Relaxed crystal structures

CsScO2 (R-3m), relaxed in r2SCAN:
{"group": "R-3m", "cell": {"a": 3.333, "c": 20.135}, "sites": [["Cs", "3a", 0, 0, 0], ["Sc", "3b", 0, 0, 0.5], ["O", "6c", 0, 0, 0.2186]]}

RbVO2 (R-3m), relaxed in r2SCAN:
{"group": "R-3m", "cell": {"a": 3.139, "c": 18.746}, "sites": [["Rb", "3a", 0, 0, 0], ["V", "3b", 0, 0, 0.5], ["O", "6c", 0, 0, 0.2207]]}

KAlO2 (R-3m), relaxed in r2SCAN:
{"group": "R-3m", "cell": {"a": 2.934, "c": 17.942}, "sites": [["K", "3a", 0, 0, 0], ["Al", "3b", 0, 0, 0.5], ["O", "6c", 0, 0, 0.2215]]}

CsScO2 (Pna21), relaxed in r2SCAN:
{"group": "Pna2_1", "cell": {"a": 6.269, "b": 8.596, "c": 6.242}, "sites": [["Cs", "4a", 0.0499, 0.1225, 0], ["Sc", "4a", 0.0403, 0.6257, 0.0101], ["O", "4a", 0.0119, 0.5467, 0.3063], ["O", "4a", 0.1638, 0.2004, 0.4695]]}

CsScO2 (Pbca), relaxed in r2SCAN:
{"group": "Pbca", "cell": {"a": 6.128, "b": 12.337, "c": 17.425}, "sites": [["Cs", "8c", 0.2017, 0.2422, 0.1863], ["Cs", "8c", 0.2499, 0.0055, 0.5625], ["Sc", "8c", 0.2164, 0.2395, 0.4371], ["Sc", "8c", 0.2478, 0.0052, 0.8116], ["O", "8c", 0.0527, 0.5175, 0.2226], ["O", "8c", 0.0791, 0.7163, 0.0197], ["O", "8c", 0.1777, 0.6008, 0.3934], ["O", "8c", 0.206, 0.1534, 0.8526]]}
